Relaxed structures: amorphous C90B5N5 at 3.162 g/cm³

A learned potential made each cell by melting and quenching, and DFT then relaxed it at 0 K.

A cell of the glass, at a fixed density (5 B, 90 C and 5 N atoms), relaxed in r2SCAN+rVV10:
100
Lattice="8.5855 0 0 0 8.5855 0 0 0 8.5855" pbc="T T T"
C 5.656 5.715 0.072
C 2.306 7.694 0.109
C 3.473 0.172 0.301
C 5.946 0.759 0.29
C 0.537 1.82 0.343
C 5.895 7.115 0.541
C 3.737 3.41 0.71
C 2.226 3.731 0.775
C 8.456 7.974 0.778
C 4.617 4.784 0.981
C 7.997 5.031 0.975
C 0.874 5.729 1.007
C 0.154 0.698 1.17
C 0.984 7.219 1.235
C 1.026 2.877 1.296
C 3.383 5.722 1.382
C 3.626 0.939 1.634
C 8.45 3.788 1.59
C 2.095 4.901 1.73
C 6.31 0.416 1.808
B 4.129 2.456 1.851
N 5.632 4.307 1.934
C 6.094 7.552 1.931
C 5.533 3.054 2.245
B 6.9 5.098 2.258
C 0.601 0.941 2.493
C 3.676 6.7 2.451
C 1.187 2.164 2.573
C 7.969 4.045 2.936
C 6.493 6.491 2.912
C 5.042 7.061 2.917
B 1.058 7.332 2.915
C 3.442 0.904 2.985
C 6.191 1.002 3.078
C 2.68 7.321 3.178
C 3.442 2.375 3.304
C 6.335 2.451 3.313
C 1.839 4.413 3.269
N 0.212 6.209 3.416
N 0.335 8.569 3.39
C 1.995 2.837 3.563
C 0.48 4.879 3.659
C 7.655 2.913 3.75
C 3.342 8.408 3.998
C 7.528 6.484 4.063
C 5.737 0.41 4.235
C 2.713 5.036 4.235
C 4.8 7.83 4.172
C 3.952 4.506 4.353
C 4.153 3.006 4.46
C 5.624 2.82 4.655
N 4.966 5.268 4.715
B 8.543 0.214 4.804
C 8.074 2.566 4.991
C 1.787 2.519 5.111
N 7.769 7.44 5.135
C 0.191 4.759 5.203
C 7.297 5.313 5.212
C 5.992 4.414 5.304
C 2.28 5.844 5.307
C 4.704 6.689 5.263
C 2.754 0.266 5.375
C 5.984 1.409 5.359
C 1.397 0.944 5.451
C 7.52 1.358 5.587
C 3.375 2.614 5.711
C 0.57 3.313 5.66
C 1.038 5.796 5.845
C 3.357 6.576 6.032
C 7.126 6.568 6.139
C 2.567 7.726 6.219
C 3.647 1.225 6.304
C 5.651 6.882 6.407
C 5.152 1.034 6.551
C 5.422 4.357 6.744
C 0.933 0.644 6.92
C 4.011 3.51 6.852
C 7.969 1.037 7.019
C 5.571 8.275 7.09
B 0.803 3.082 7.23
C 3.037 4.478 7.194
C 0.736 6.431 7.19
C 3.604 5.848 7.34
C 5.087 5.764 7.309
C 1.522 7.823 7.267
C 7.793 6.417 7.487
C 6.564 4.014 7.594
C 6.919 0.136 7.751
C 3.126 1.394 7.82
C 1.6 1.67 7.775
C 8.126 2.296 7.907
C 1.786 4.222 7.896
C 5.502 1.909 7.958
C 6.734 2.768 7.955
C 4.109 2.581 8.096
C 7.176 5.19 8.267
C 1.457 5.618 8.25
C 7.389 7.532 8.442
C 4.989 8.226 8.515
C 2.824 6.306 8.554

A cell of the glass, at a fixed density (5 B, 90 C and 5 N atoms), relaxed in r2SCAN+rVV10:
100
Lattice="8.5855 0 0 0 8.5855 0 0 0 8.5855" pbc="T T T"
C 2.424 2.976 0.062
C 8.135 3.47 0.059
C 1.785 7.788 0.135
C 7.359 1.636 0.177
C 4.416 1.418 0.278
C 2.422 5.4 0.317
C 0.373 7.073 0.303
C 4.788 3.884 0.494
C 0.741 5.549 0.527
C 6.147 4.846 0.61
C 2.973 6.743 0.591
C 0.05 2.17 0.697
C 1.559 1.981 0.828
C 3.186 4.216 0.924
C 2.064 0.439 1.009
C 5.392 7.247 1.036
C 6.685 8.128 1.021
C 5.006 2.502 1.186
C 7.418 4.157 1.17
C 3.588 0.552 1.353
C 6.37 2.05 1.429
C 8.005 7.482 1.436
N 8.44 5.092 1.669
N 5.942 5.932 1.684
C 4.411 7.967 2.017
B 6.471 0.64 2.215
C 8.41 2.259 2.17
C 7.192 3.103 2.17
B 7.531 6.187 2.184
C 3.27 6.961 2.214
C 1.299 2.537 2.293
C 1.477 0.112 2.381
C 2.936 4.444 2.404
C 4.287 2.405 2.496
C 0.031 8.375 2.535
C 3.347 1.357 2.645
C 7.902 1.019 2.819
C 1.659 3.895 2.779
C 2.057 7.443 2.844
C 5.2 5.614 3.016
C 3.651 5.74 3.01
C 1.918 1.394 3.109
C 5.286 0.132 3.169
B 3.941 3.543 3.344
C 6.554 3.356 3.435
C 4.522 1.365 3.548
C 5.395 4.234 3.591
C 1.209 6.745 3.613
C 7.376 6.492 3.716
C 8.511 7.551 3.803
C 1.145 4.187 4.142
C 5.849 6.529 4.119
B 7.626 1.232 4.287
C 1.507 1.684 4.474
C 6.792 2.533 4.541
C 1.639 5.609 4.501
C 5.355 7.877 4.481
C 3.17 5.752 4.595
C 3.37 3.22 4.827
C 8.31 4.245 4.759
C 7.558 5.517 4.842
C 4.39 2 4.977
C 1.874 3.041 4.991
C 8.31 8.502 5.001
C 5.298 4.342 5.086
C 3.99 8.075 5.156
C 0.662 1.006 5.33
C 3.847 4.554 5.433
C 6.101 5.553 5.354
C 3.157 7.076 5.403
C 5.718 2.86 5.527
C 1.085 6.289 5.704
C 6.173 8.16 5.807
C 4.098 0.798 5.922
C 8.248 6.221 5.997
N 8.457 3.918 6.05
C 7.643 7.704 6.121
C 1.93 7.187 6.187
C 1.097 3.155 6.348
C 5.341 0.32 6.589
C 0.664 1.767 6.662
C 5.882 5.857 6.833
C 1.808 0.928 6.939
N 3.096 1.346 6.886
C 3.801 4.787 6.949
C 8.093 5.042 7.031
C 5.859 2.7 7.06
C 1.455 8.139 7.232
C 4.581 6.018 7.408
N 2.489 4.985 7.457
C 4.585 3.453 7.641
C 1.657 3.844 7.576
B 8.264 8.009 7.554
C 6.713 5.306 7.722
C 5.585 0.881 7.841
C 7.22 2.656 7.755
C 3.57 2.282 7.917
C 0.415 4.524 8.092
C 6.944 0.321 8.37
C 4.358 6.768 8.531

A cell of the glass, at a fixed density (5 B, 90 C and 5 N atoms), relaxed in r2SCAN+rVV10:
100
Lattice="8.5855 0 0 0 8.5855 0 0 0 8.5855" pbc="T T T"
C 4.788 1.69 0.002
C 5.567 4.078 0.137
C 2.715 4.481 0.342
C 7.919 1.19 0.38
C 3.406 2.1 0.53
C 0.382 6.251 0.498
C 3.707 7.367 0.531
C 1.465 8.236 0.493
C 5.725 2.675 0.722
C 6.274 6.962 1.022
C 5.062 7.884 1.002
C 7.097 2.132 1.153
C 2.543 7.586 1.212
C 0.522 0.564 1.251
C 1.294 1.782 1.725
C 2.779 1.595 1.806
C 3.558 2.892 1.832
C 8.511 6.226 1.8
C 2.789 4.25 1.861
C 7.246 6.986 1.982
C 0.615 2.879 2.142
C 5.027 2.865 2.085
C 7.719 2.939 2.227
C 4.841 0.119 2.266
C 6.95 1.616 2.563
C 1.426 4.025 2.607
C 0.401 0.273 2.71
C 3.381 0.434 2.689
C 5.491 1.567 2.711
C 5.642 4.073 2.7
C 2.523 7.723 2.707
C 6.993 4.028 2.839
C 3.484 5.283 2.798
C 0.464 5.33 2.953
C 4.823 5.173 3.128
C 7.784 0.724 3.386
N 7.054 7.966 3.45
C 1.354 8.269 3.408
C 2.722 6.369 3.553
B 5.439 8.181 3.62
C 7.797 4.84 3.757
C 4.986 1.187 4.004
C 1.932 3.529 3.952
C 5.51 6.116 3.982
C 3.474 1.17 4.054
C 1.287 5.862 4.11
C 2.53 2.383 4.369
C 6.873 5.888 4.44
C 7.56 7.202 4.687
C 4.927 7.15 4.777
C 8.075 1.348 4.94
C 1.392 4.483 4.931
B 3.462 6.671 4.908
C 1.284 8.156 4.931
C 8.458 4.134 5.081
C 0.438 6.893 5.065
C 5.631 1.526 5.183
C 6.313 2.914 5.216
C 7.815 2.778 5.407
C 3.215 0.734 5.549
C 5.767 4.071 5.519
C 0.787 0.852 5.623
N 4.409 4.093 5.649
N 2.592 7.873 5.611
C 6.835 0.849 5.682
C 2.191 1.88 5.749
C 6.548 5.261 5.85
C 3.612 5.318 5.906
C 6.969 7.994 5.918
C 2.245 4.665 6.199
C 5.634 7.428 6.157
C 4.506 0.953 6.268
C 7.939 4.932 6.254
C 0.2 6.128 6.531
C 2.654 3.139 6.833
C 4.16 3.34 6.861
C 5.77 6.147 6.862
C 7.705 2.579 7.012
C 1.586 5.799 7.032
C 2.345 7.317 7.021
C 0.463 0.473 7.06
C 6.589 1.607 7.053
C 4.799 8.276 7.086
C 4.93 2.056 7.164
C 4.312 5.833 7.213
C 7.74 8.127 7.269
B 7.806 4.068 7.599
C 3.729 7.224 7.624
C 1.524 8.308 7.738
C 0.126 1.757 7.799
C 8.056 6.731 7.833
C 6.869 0.502 8.093
B 4.177 4.628 8.211
C 6.64 6.156 8.192
C 2.482 3.004 8.341
N 0.48 4.106 8.325
C 5.406 0.233 8.432
B 1.03 2.824 8.397
N 6.681 4.715 8.438
C 1.387 5.236 8.447

A cell of the glass, at a fixed density (5 B, 90 C and 5 N atoms), relaxed in r2SCAN+rVV10:
100
Lattice="8.5855 0 0 0 8.5855 0 0 0 8.5855" pbc="T T T"
C 5.449 0.939 0.284
C 0.417 3.318 0.252
C 5.346 3.668 0.272
C 0.211 1.81 0.516
C 2.606 2.34 0.464
C 2.104 5.059 0.515
B 6.783 4.105 0.612
C 3.507 5.163 0.588
C 1.565 1.252 0.786
C 3.347 8.203 0.792
C 1.875 8.32 0.771
C 8.043 6.493 1.031
C 5.404 6.894 1.103
B 6.92 7.674 1.135
C 4.187 4.081 1.255
C 7.094 5.409 1.43
C 4.084 7.347 1.514
C 5.363 1.212 1.744
C 3.379 2.888 1.802
C 0.434 3.918 1.752
C 5.786 5.781 1.829
C 0.668 1.536 1.938
C 1.394 5.147 1.859
C 7.625 4.22 2.027
C 0.591 6.438 2.075
C 1.326 7.771 2.085
C 4.454 2.042 2.324
C 4.799 4.861 2.476
C 0.292 0.258 2.628
C 0.944 2.814 2.705
C 7.331 8.384 2.677
C 6.257 0.751 2.771
C 3.731 7.055 2.945
C 6.828 3.695 3.004
C 2.397 3.323 3.082
C 2.235 4.853 3.132
C 2.481 7.808 3.082
C 5.517 3.855 3.194
C 3.666 5.538 3.325
C 4.981 2.531 3.607
B 0.22 6.283 3.624
N 4.893 7.626 3.579
C 6.191 1.664 3.921
C 0.182 2.727 3.992
C 7.282 2.751 3.953
N 7.319 6.269 3.972
C 2.182 0.012 4.146
C 0.758 0.269 4.058
C 7.272 7.725 4.213
C 1.21 5.212 4.319
C 2.812 3.072 4.614
C 0.131 7.614 4.581
C 0.445 1.479 4.758
C 4.156 2.549 4.793
C 4.049 5.3 4.778
C 0.582 3.935 4.92
C 6.954 5.466 4.892
C 4.935 7.73 4.97
N 6.929 3.242 5.284
C 3.928 3.982 5.308
C 2.736 0.233 5.38
C 6.112 1.175 5.377
C 6.344 8.226 5.388
C 7.795 4.348 5.52
C 1.725 3.186 5.742
C 5.848 5.628 5.742
C 1.497 5.935 5.656
C 4.614 6.389 5.662
C 4.083 0.14 5.759
C 4.666 1.558 5.798
C 0.56 7.068 5.929
C 8.35 1.444 6.024
C 1.185 1.844 5.986
C 7.08 2.121 6.122
N 1.961 0.731 6.459
C 3.898 3.769 6.811
N 6.076 4.889 6.821
C 1.896 5.366 6.804
B 7.036 7.898 6.94
C 0.998 8.211 6.931
C 8.284 0.364 6.999
C 2.322 3.943 6.979
C 7.545 4.838 6.96
C 7.98 6.491 7.029
C 4.351 2.322 7.109
C 4.212 6.805 7.075
C 4.148 8.129 7.113
C 6.986 2.383 7.591
C 5.003 4.57 7.676
C 3.434 1.642 8.023
C 7.74 3.719 8.039
C 5.541 2.321 8.148
C 1.554 5.987 8.075
C 7.761 1.167 8.213
C 1.321 7.506 8.194
C 4.05 0.352 8.337
B 4.486 5.949 8.318
C 0.15 6.539 8.292
C 1.855 3.596 8.417
C 6.701 0.122 8.529

A cell of the glass, at a fixed density (5 B, 90 C and 5 N atoms), relaxed in r2SCAN+rVV10:
100
Lattice="8.5855 0 0 0 8.5855 0 0 0 8.5855" pbc="T T T"
C 5.433 3.855 0.05
C 4.278 1.823 0.318
C 3.975 6.021 0.258
C 0.384 1.629 0.399
C 4.23 4.631 0.388
N 8.295 6.406 0.36
B 6.338 0.852 0.504
C 7.951 2.77 0.468
C 4.798 0.513 0.649
C 7.455 5.263 0.725
B 2.496 6.535 0.687
C 8.352 7.799 0.763
C 8.426 4.097 1.005
C 3.331 3.82 1.118
C 3.465 2.416 1.172
N 6.9 2.181 1.296
N 2.163 8.154 1.29
C 6.989 8.163 1.316
B 5.819 3.173 1.74
C 6.214 6.948 1.73
N 1.941 5.593 1.759
C 6.625 5.643 1.782
C 0.467 1.269 1.86
C 2.335 4.318 1.858
C 0.781 8.347 1.874
C 4.516 8.542 2.026
C 4.961 7.171 2.224
C 3.11 0.15 2.357
C 7.63 1.613 2.408
C 2.938 1.699 2.394
C 0.202 4.25 2.472
C 0.775 5.621 2.504
C 6.948 0.349 2.713
C 1.494 1.988 2.699
C 6.211 4.569 2.662
C 1.441 3.51 2.802
C 5.435 0.692 3.065
C 5.228 2.232 3.139
C 4.438 6.295 3.189
C 0.297 6.529 3.299
C 0.561 7.941 3.313
C 3.834 2.42 3.383
C 7.616 3.951 3.423
C 5.172 5.161 3.531
C 7.539 2.389 3.718
C 2.841 8.057 3.664
C 7.872 8.545 3.861
C 1.31 1.442 4.129
C 3.415 6.909 4.071
C 1.892 3.757 4.229
C 3.316 3.281 4.326
C 7.954 6.198 4.331
C 1.632 8.537 4.304
C 6.191 2.212 4.354
C 5.391 0.538 4.598
C 8.397 1.438 4.569
C 7.6 4.803 4.649
C 7.365 7.484 4.792
C 2.021 2.459 4.952
C 5.159 4.985 4.992
C 5.881 7.715 5.097
B 1.587 4.88 5.224
C 0.155 5.457 5.429
C 4.041 3.974 5.466
C 6.446 4.497 5.564
C 4.946 6.437 5.605
C 3.427 6.505 5.575
C 6.211 2.954 5.704
C 4.519 1.075 5.811
C 1.665 8.359 5.83
C 3.031 5.066 5.919
C 8.222 1.41 6.035
C 2.945 0.754 6.239
C 2.338 2.062 6.271
C 4.788 2.728 6.271
C 7.775 7.611 6.283
C 6.269 7.851 6.543
C 0.204 0.145 6.645
C 8.098 6.091 6.636
C 2.456 7.287 6.621
C 7.206 2.279 6.711
C 6.682 5.384 6.867
C 5.406 0.41 6.971
C 5.668 6.51 6.958
C 2.332 4.985 7.147
C 1.901 2.583 7.422
C 3.047 8.447 7.445
C 1.602 3.929 7.55
C 6.209 1.502 7.631
C 1.835 6.279 7.66
C 7.679 3.423 7.76
C 0.371 5.897 7.819
C 5.075 2.568 7.855
C 4.462 8.287 7.992
C 0.398 4.355 8.138
C 6.675 4.518 8.089
C 4.751 6.825 8.058
C 0.352 0.191 8.228
B 1.973 0.317 8.488
N 1.737 1.839 8.544
